Relaxed surfaces of TaIrGe (F-43m)

Miller indices refer to the conventional cell with roughly a = 6.0 Å. A slab's termination, or an adsorbate's site, needn't be the most stable one. Unless it was free, the lattice is the bulk crystal's, which may come from another functional.

A (111) slab (5 Ge, 5 Ir and 5 Ta atoms), relaxed in r2SCAN+rVV10 with the first 7 atoms held:
15
Lattice="4.2204 0 0 -2.1102 3.6549 0 0 0 30.4066" pbc="T T F"
Ir 0 0 11.757
Ge 0 2.437 12.619
Ta 0 0 14.342
Ir 0 2.437 15.203
Ge 2.11 1.218 16.065
Ta 0 2.437 17.788
Ir 2.11 1.218 18.649
Ta 0 2.437 7.536
Ir 2.11 1.218 8.306
Ge 0 0 9.156
Ta 2.11 1.218 10.912
Ge 0 0 19.499
Ta 2.11 1.218 21.262
Ir 0 0 22.034
Ge 0 2.437 22.698

A (110) slab (7 Ge, 7 Ir and 7 Ta atoms), relaxed in r2SCAN+rVV10:
21
Lattice="4.2204 0 0 0 5.9685 0 0 0 27.5611" pbc="T T F"
Ge 0 5.935 7.369
Ta 0 3.066 7.488
Ir 2.11 1.568 7.554
Ta 2.11 0.001 9.51
Ge 2.11 2.987 9.585
Ir 0 4.433 9.57
Ir 2.11 1.477 11.665
Ta 0 2.96 11.68
Ge 0 5.953 11.666
Ge 2.11 2.964 13.781
Ir 0 4.455 13.781
Ta 2.11 5.951 13.781
Ir 2.11 1.477 15.896
Ta 0 2.96 15.881
Ge 0 5.953 15.895
Ge 2.11 2.987 17.976
Ir 0 4.433 17.991
Ta 2.11 0.001 18.051
Ir 2.11 1.568 20.007
Ta 0 3.066 20.073
Ge 0 5.935 20.193

A (331) slab (20 Ge, 20 Ir and 20 Ta atoms), relaxed in r2SCAN+rVV10 with the first 22 atoms held:
60
Lattice="8.4407 0 0 2.1102 9.1981 0 0 0 28.5926" pbc="T T F"
Ir 2.11 2.421 11.9
Ir 6.331 2.421 11.9
Ge 4.22 0.968 12.242
Ge 8.441 0.968 12.242
Ta 2.11 7.262 12.927
Ta 6.331 7.262 12.927
Ir 4.22 5.809 13.269
Ir 8.441 5.809 13.269
Ge 2.11 4.357 13.612
Ge 6.331 4.357 13.612
Ta 2.11 1.452 14.296
Ta 6.331 1.452 14.296
Ir 0 0 14.639
Ir 4.22 0 14.639
Ge 4.22 7.746 14.981
Ge 8.441 7.746 14.981
Ta 4.22 4.841 15.666
Ta 8.441 4.841 15.666
Ir 2.11 3.389 16.008
Ir 6.331 3.389 16.008
Ge 4.22 1.936 16.35
Ge 8.441 1.936 16.35
Ge 6.331 8.832 7.802
Ir 2.196 1.204 7.967
Ir 6.253 1.211 7.983
Ge 2.112 9.128 8.093
Ta 2.161 6.357 8.813
Ta 6.284 6.361 8.845
Ta 4.218 2.134 9.16
Ge 1.912 3.487 9.194
Ge 6.526 3.484 9.22
Ir 4.218 4.814 9.23
Ir 8.443 5.022 9.233
Ta 2.04 0.42 10.215
Ta 6.406 0.411 10.224
Ir 6.324 8.241 10.539
Ir 2.127 8.148 10.574
Ge 4.238 6.747 10.866
Ge 8.427 6.8 10.896
Ta 8.438 3.875 11.498
Ta 4.223 3.887 11.572
Ta 6.33 8.272 16.975
Ta 2.108 8.22 17.065
Ir 4.241 6.779 17.399
Ir 8.418 6.782 17.404
Ge 6.332 5.313 17.631
Ge 2.106 5.342 17.669
Ta 2.129 2.346 18.423
Ta 6.316 2.401 18.47
Ir 8.431 0.985 18.721
Ir 4.235 0.942 18.778
Ge 4.082 8.739 19.297
Ge 8.577 8.748 19.313
Ta 6.338 7.468 19.529
Ta 4.125 5.898 19.805
Ta 8.538 5.909 19.822
Ir 2.108 4.368 19.943
Ir 6.325 4.526 19.958
Ge 4.231 3.103 20.222
Ge 8.425 3.117 20.202

A (331) slab (20 Ge, 20 Ir and 20 Ta atoms), relaxed in r2SCAN+rVV10 with the first 22 atoms held:
60
Lattice="8.4407 0 0 2.1102 9.1981 0 0 0 28.5926" pbc="T T F"
Ir 2.11 2.421 11.9
Ir 6.331 2.421 11.9
Ge 4.22 0.968 12.242
Ge 8.441 0.968 12.242
Ta 2.11 7.262 12.927
Ta 6.331 7.262 12.927
Ir 4.22 5.809 13.269
Ir 8.441 5.809 13.269
Ge 2.11 4.357 13.612
Ge 6.331 4.357 13.612
Ta 2.11 1.452 14.296
Ta 6.331 1.452 14.296
Ir 0 0 14.639
Ir 4.22 0 14.639
Ge 4.22 7.746 14.981
Ge 8.441 7.746 14.981
Ta 4.22 4.841 15.666
Ta 8.441 4.841 15.666
Ir 2.11 3.389 16.008
Ir 6.331 3.389 16.008
Ge 4.22 1.936 16.35
Ge 8.441 1.936 16.35
Ge 6.324 8.874 7.835
Ir 6.319 1.233 7.996
Ir 2.122 1.263 7.994
Ge 2.123 8.988 8.013
Ta 2.162 6.351 8.823
Ta 6.282 6.368 8.828
Ta 4.222 2.127 9.176
Ge 1.921 3.495 9.243
Ge 6.523 3.486 9.229
Ir 4.228 4.809 9.225
Ir 8.435 5.015 9.226
Ta 2.031 0.419 10.214
Ta 6.414 0.41 10.221
Ir 6.322 8.245 10.526
Ir 2.124 8.141 10.58
Ge 4.243 6.746 10.861
Ge 8.419 6.796 10.888
Ta 8.439 3.874 11.5
Ta 4.221 3.89 11.572
Ta 6.331 8.27 16.976
Ta 2.108 8.222 17.066
Ir 4.239 6.781 17.403
Ir 8.421 6.782 17.405
Ge 6.331 5.318 17.629
Ge 2.109 5.339 17.666
Ta 2.128 2.35 18.419
Ta 6.314 2.405 18.467
Ir 8.43 0.989 18.722
Ir 4.231 0.944 18.775
Ge 4.082 8.749 19.295
Ge 8.571 8.754 19.307
Ta 6.329 7.47 19.541
Ta 4.121 5.907 19.814
Ta 8.539 5.911 19.817
Ir 2.111 4.367 19.941
Ir 6.324 4.529 19.952
Ge 4.237 3.109 20.211
Ge 8.42 3.125 20.197

A (100) slab (10 Ge, 10 Ir and 10 Ta atoms), relaxed in r2SCAN+rVV10 with the first 12 atoms held:
30
Lattice="5.9685 0 0 0 5.9685 0 0 0 28.3291" pbc="T T F"
Ta 0 0 11.926
Ge 2.984 0 11.926
Ge 0 2.984 11.926
Ta 2.984 2.984 11.926
Ir 4.476 1.492 13.418
Ir 1.492 4.476 13.418
Ge 0 0 14.911
Ta 2.984 0 14.911
Ta 0 2.984 14.911
Ge 2.984 2.984 14.911
Ir 1.492 1.492 16.403
Ir 4.476 4.476 16.403
Ir 4.476 1.492 7.625
Ir 1.492 4.476 7.625
Ge 0 0 8.882
Ge 2.984 2.984 8.882
Ta 2.984 0 8.97
Ta 0 2.984 8.97
Ir 1.492 1.492 10.455
Ir 4.476 4.476 10.455
Ge 2.982 0.002 17.871
Ge 0.002 2.982 17.871
Ta 2.996 2.996 17.907
Ta 5.957 5.957 17.907
Ir 4.476 1.492 19.37
Ir 1.492 4.476 19.37
Ta 5.522 3.431 20.673
Ta 3.431 5.522 20.673
Ge 0.144 0.144 20.939
Ge 2.841 2.841 20.939
